Relaxed point defects in Ba4TiTe2O12 (R-3m)

Each is one defect in a periodic cell, named by the atoms that it adds and removes. Nearby atoms may have rearranged, and its site needn't be the most stable one. Unless it was free, the lattice is the bulk crystal's, which may come from another functional.

One O vacancy (Ba12O35Te6Ti3, charge +2), loosely relaxed in r2SCAN:
56
Lattice="-8.8561 -5.1131 0 -8.8561 5.1131 0 -2.952 -1.7044 -10.0396" pbc="T T T"
O -12.315 -4.673 -9.023
O -10.843 -2.385 -8.958
Ba -6.078 -0.172 -8.867
Ba -17.533 -0.092 -8.884
Ba -11.736 0.218 -8.834
O -4.559 -2.568 -8.563
O -8.879 0.141 -8.566
O -7.32 -2.701 -8.548
O -16.197 -2.637 -8.524
O -14.681 0.031 -8.539
O -10.152 2.599 -8.549
Te -11.8 -3.422 -7.784
Te -14.746 1.643 -7.614
Te -8.785 1.742 -7.604
O -10.495 -4.204 -6.7
O -13.15 -4.085 -6.528
O -11.906 -1.921 -6.523
Ba -8.853 -1.708 -6.455
Ba -11.796 3.393 -6.4
O -17.668 -1.922 -6.213
O -5.947 -1.881 -6.228
O -16.027 0.938 -6.221
O -7.59 0.901 -6.229
O -13.438 1.018 -6.24
O -10.187 0.984 -6.236
Ba -14.874 -1.629 -6.116
Ti -11.942 -3.339 -5.056
Ti -5.887 -3.284 -4.945
Ti -8.928 1.617 -4.937
O -10.531 -2.675 -3.954
O -3.02 0.219 -3.963
O -13.146 -2.619 -3.863
O -14.715 0.206 -3.676
O -8.846 0.175 -3.668
O -7.549 2.44 -3.692
O -13.428 2.454 -3.675
O -7.184 -2.663 -3.649
Ba -17.599 -0.068 -3.576
O -10.139 2.441 -3.638
Ba -5.933 -0.037 -3.492
Ba -11.789 0.058 -3.477
Te -11.741 -3.464 -2.434
Te -14.709 1.64 -2.275
Te -8.786 1.722 -2.265
O -10.345 -4.335 -1.626
O -11.707 -1.864 -1.515
O -4.281 0.868 -1.508
O -7.365 0.915 -1.39
O -5.838 -1.864 -1.338
Ba -8.756 -1.713 -1.345
O -16.092 0.839 -1.335
O -13.294 0.855 -1.35
O -10.162 0.902 -1.313
O -8.782 3.325 -1.33
Ba -14.739 -1.715 -1.107
Ba -11.748 3.336 -1.122

One O vacancy (Ba12O35Te6Ti3), loosely relaxed in r2SCAN:
56
Lattice="-8.8561 -5.1131 0 -8.8561 5.1131 0 -2.952 -1.7044 -10.0396" pbc="T T T"
Ba -6.002 -0.167 -8.952
Ba -8.907 -5.081 -8.937
Ba -11.729 0.231 -8.897
O -12.032 -4.861 -8.838
O -10.621 -2.406 -8.812
O -7.354 -2.702 -8.632
O -4.594 -2.569 -8.625
O -16.255 -2.508 -8.568
O -14.693 0.033 -8.638
O -8.878 0.223 -8.649
O -10.215 2.637 -8.575
Te -12.023 -3.243 -7.889
Te -14.793 1.626 -7.703
Te -8.806 1.815 -7.665
O -10.739 -4.001 -6.59
Ba -8.984 -1.696 -6.575
Ba -3.016 -1.553 -6.53
O -6.009 -1.861 -6.301
O -16.071 0.945 -6.305
O -13.491 1.045 -6.33
O -10.22 1.009 -6.297
O -7.633 0.975 -6.309
O -17.743 -1.876 -6.23
Ba -14.853 -1.642 -6.117
O -13.322 -4.126 -6.029
O -11.916 -1.71 -5.997
Ti -11.959 -3.317 -5.094
Ti -5.932 -3.247 -5.035
Ti -9 1.644 -4.995
O -14.724 0.188 -3.775
O -8.811 0.171 -3.751
O -2.897 0.188 -3.762
O -13.441 2.44 -3.767
O -7.563 2.449 -3.751
O -10.462 -2.705 -3.698
O -7.182 -2.688 -3.678
O -13.082 -2.667 -3.568
Ba -11.752 -0.108 -3.556
Ba -5.794 0.004 -3.573
O -10.151 2.388 -3.622
Ba -17.669 -0.064 -3.509
Te -11.682 -3.509 -2.358
Te -14.67 1.59 -2.367
Te -8.728 1.657 -2.323
O -13.246 0.802 -1.473
O -7.274 0.875 -1.486
O -10.304 -4.366 -1.439
O -5.805 -1.933 -1.39
Ba -8.75 -1.795 -1.382
O -16.036 0.794 -1.385
O -4.2 0.786 -1.369
O -11.657 -1.955 -1.295
O -10.052 0.791 -1.334
O -8.751 3.239 -1.342
Ba -14.607 -1.775 -1.174
Ba -11.749 3.338 -1.216

One O vacancy (Ba12O35Te6Ti3, charge +1, atomic moments summing to 0.8 μB), loosely relaxed in r2SCAN:
56
Lattice="-8.8561 -5.1131 0 -8.8561 5.1131 0 -2.952 -1.7044 -10.0396" pbc="T T T"
O -12.158 -4.799 -8.852
Ba -6.034 -0.155 -8.934
Ba -17.615 -0.038 -8.919
Ba -11.734 0.239 -8.862
O -10.732 -2.357 -8.821
O -7.34 -2.681 -8.595
O -4.587 -2.552 -8.615
O -14.706 0.06 -8.636
O -8.86 0.208 -8.634
O -10.175 2.626 -8.56
O -16.225 -2.526 -8.532
Te -11.978 -3.28 -7.768
Te -14.772 1.641 -7.675
Te -8.78 1.789 -7.635
O -10.642 -4.065 -6.604
Ba -8.927 -1.699 -6.556
Ba -2.979 -1.606 -6.517
O -13.228 -4.094 -6.267
O -5.979 -1.862 -6.276
O -16.046 0.941 -6.276
O -7.615 0.945 -6.269
O -13.462 1.042 -6.31
O -10.203 0.989 -6.289
O -17.722 -1.894 -6.205
O -11.906 -1.808 -6.239
Ba -14.875 -1.637 -6.031
Ti -11.916 -3.339 -5.06
Ti -5.91 -3.254 -5.014
Ti -8.997 1.632 -4.976
O -2.937 0.201 -3.857
O -10.505 -2.682 -3.798
O -14.721 0.183 -3.751
O -13.11 -2.666 -3.709
O -7.181 -2.688 -3.671
O -8.821 0.169 -3.72
O -13.438 2.44 -3.733
O -7.563 2.451 -3.731
O -10.155 2.395 -3.621
Ba -17.653 -0.067 -3.54
Ba -11.766 -0.046 -3.501
Ba -5.862 -0.019 -3.546
Te -11.711 -3.497 -2.39
Te -14.69 1.604 -2.342
Te -8.748 1.664 -2.304
O -10.321 -4.349 -1.516
O -7.301 0.882 -1.453
O -11.709 -1.921 -1.393
O -5.828 -1.913 -1.378
O -16.056 0.793 -1.378
O -13.273 0.82 -1.425
O -4.235 0.795 -1.445
Ba -8.736 -1.768 -1.305
O -10.093 0.813 -1.335
O -8.764 3.255 -1.339
Ba -14.665 -1.767 -1.158
Ba -11.744 3.32 -1.194

One O vacancy (Ba12O35Te6Ti3, charge +2), loosely relaxed in HSE06:
56
Lattice="-8.8561 -5.1131 0 -8.8561 5.1131 0 -2.952 -1.7044 -10.0396" pbc="T T T"
O -12.363 -4.622 -9.017
O -10.88 -2.376 -8.943
Ba -6.082 -0.181 -8.888
Ba -17.489 -0.116 -8.904
Ba -11.722 0.218 -8.859
O -4.553 -2.58 -8.551
O -8.87 0.147 -8.557
O -7.298 -2.715 -8.546
O -16.197 -2.638 -8.503
O -14.673 0.034 -8.524
O -10.135 2.593 -8.541
Te -11.803 -3.42 -7.759
Te -14.736 1.64 -7.602
Te -8.78 1.737 -7.593
O -10.498 -4.208 -6.696
O -13.149 -4.078 -6.518
O -11.912 -1.925 -6.518
Ba -8.851 -1.717 -6.493
Ba -11.787 3.388 -6.427
O -17.66 -1.939 -6.209
O -5.945 -1.901 -6.239
O -16.008 0.938 -6.221
O -7.601 0.896 -6.221
O -13.438 1.028 -6.229
O -10.169 0.991 -6.245
Ba -14.88 -1.625 -6.13
Ti -11.972 -3.323 -5.046
Ti -5.887 -3.281 -4.949
Ti -8.928 1.611 -4.939
O -3.041 0.25 -3.951
O -10.568 -2.675 -3.943
O -13.149 -2.62 -3.86
O -14.719 0.22 -3.685
O -8.848 0.186 -3.667
O -13.44 2.45 -3.678
O -7.563 2.436 -3.701
O -7.171 -2.665 -3.649
Ba -17.597 -0.073 -3.552
O -10.132 2.428 -3.64
Ba -5.93 -0.037 -3.457
Ba -11.79 0.057 -3.446
Te -11.737 -3.467 -2.439
Te -14.71 1.647 -2.293
Te -8.79 1.718 -2.285
O -10.35 -4.338 -1.635
O -11.716 -1.87 -1.528
O -4.275 0.879 -1.512
O -5.835 -1.87 -1.351
O -13.303 0.863 -1.365
O -7.374 0.922 -1.406
Ba -8.75 -1.712 -1.329
O -16.079 0.843 -1.35
O -10.158 0.908 -1.33
O -8.78 3.31 -1.344
Ba -14.738 -1.718 -1.098
Ba -11.741 3.333 -1.108

One O vacancy (Ba12O35Te6Ti3, charge +1, atomic moments summing to 0.8 μB), loosely relaxed in HSE06:
56
Lattice="-8.8561 -5.1131 0 -8.8561 5.1131 0 -2.952 -1.7044 -10.0396" pbc="T T T"
Ba -6.033 -0.169 -8.959
Ba -17.603 -0.048 -8.94
Ba -11.727 0.242 -8.886
O -12.168 -4.788 -8.848
O -10.742 -2.354 -8.816
O -7.333 -2.686 -8.587
O -4.591 -2.56 -8.607
O -14.698 0.063 -8.62
O -8.857 0.215 -8.627
O -10.165 2.624 -8.557
O -16.221 -2.541 -8.52
Te -11.972 -3.281 -7.76
Te -14.772 1.641 -7.664
Te -8.779 1.788 -7.627
O -10.648 -4.06 -6.599
Ba -8.928 -1.691 -6.57
Ba -2.984 -1.604 -6.537
O -13.216 -4.074 -6.279
O -5.977 -1.884 -6.278
O -11.912 -1.823 -6.251
O -16.035 0.947 -6.28
O -13.472 1.044 -6.308
O -10.187 1.001 -6.294
O -7.623 0.952 -6.268
O -17.718 -1.909 -6.21
Ba -14.888 -1.626 -6.056
Ti -11.92 -3.333 -5.059
Ti -5.91 -3.257 -5.011
Ti -8.996 1.632 -4.975
O -2.938 0.221 -3.853
O -10.519 -2.687 -3.795
O -13.097 -2.672 -3.71
O -7.171 -2.696 -3.669
O -14.72 0.198 -3.748
O -8.823 0.183 -3.717
O -13.452 2.434 -3.729
O -7.578 2.442 -3.728
O -10.144 2.386 -3.619
Ba -17.646 -0.074 -3.514
Ba -11.761 -0.051 -3.479
Ba -5.857 -0.024 -3.525
Te -11.713 -3.494 -2.401
Te -14.693 1.606 -2.351
Te -8.752 1.663 -2.313
O -10.332 -4.341 -1.52
O -4.229 0.801 -1.452
O -7.31 0.889 -1.458
O -11.711 -1.928 -1.399
O -5.832 -1.921 -1.38
O -16.052 0.801 -1.383
O -13.283 0.826 -1.429
Ba -8.733 -1.766 -1.298
O -10.088 0.815 -1.339
O -8.769 3.244 -1.341
Ba -11.745 3.318 -1.181
Ba -14.671 -1.759 -1.148

One O vacancy (Ba12O35Te6Ti3), loosely relaxed in HSE06:
56
Lattice="-8.8561 -5.1131 0 -8.8561 5.1131 0 -2.952 -1.7044 -10.0396" pbc="T T T"
Ba -8.885 -5.095 -8.968
Ba -6.004 -0.181 -8.978
Ba -11.722 0.247 -8.924
O -12.059 -4.833 -8.822
O -10.66 -2.383 -8.794
O -7.347 -2.706 -8.616
O -4.602 -2.57 -8.62
O -16.269 -2.509 -8.552
O -14.693 0.046 -8.629
O -8.883 0.233 -8.641
O -10.208 2.635 -8.558
Te -12.044 -3.226 -7.869
Te -14.789 1.631 -7.69
Te -8.809 1.81 -7.646
O -10.764 -3.983 -6.589
Ba -8.987 -1.695 -6.611
Ba -3.02 -1.542 -6.562
O -6.004 -1.887 -6.307
O -16.059 0.944 -6.307
O -13.495 1.048 -6.327
O -10.202 1.014 -6.301
O -7.641 0.977 -6.299
O -17.745 -1.887 -6.227
Ba -14.862 -1.637 -6.153
O -13.316 -4.107 -5.998
O -11.926 -1.718 -5.969
Ti -11.977 -3.301 -5.078
Ti -5.933 -3.255 -5.039
Ti -8.998 1.644 -4.997
O -14.724 0.196 -3.787
O -8.81 0.182 -3.755
O -2.896 0.198 -3.756
O -13.457 2.438 -3.775
O -7.578 2.452 -3.763
O -10.466 -2.702 -3.685
O -7.172 -2.702 -3.681
Ba -5.781 0.008 -3.551
O -10.139 2.377 -3.622
O -13.074 -2.674 -3.54
Ba -17.667 -0.071 -3.491
Ba -11.746 -0.121 -3.53
Te -11.674 -3.517 -2.361
Te -14.669 1.592 -2.385
Te -8.726 1.653 -2.341
O -13.252 0.806 -1.489
O -7.271 0.888 -1.505
O -10.302 -4.372 -1.447
O -5.803 -1.943 -1.405
Ba -8.744 -1.793 -1.372
O -16.022 0.794 -1.402
O -10.038 0.787 -1.352
O -4.178 0.774 -1.368
O -8.754 3.225 -1.355
O -11.652 -1.974 -1.293
Ba -14.594 -1.781 -1.176
Ba -11.747 3.327 -1.215
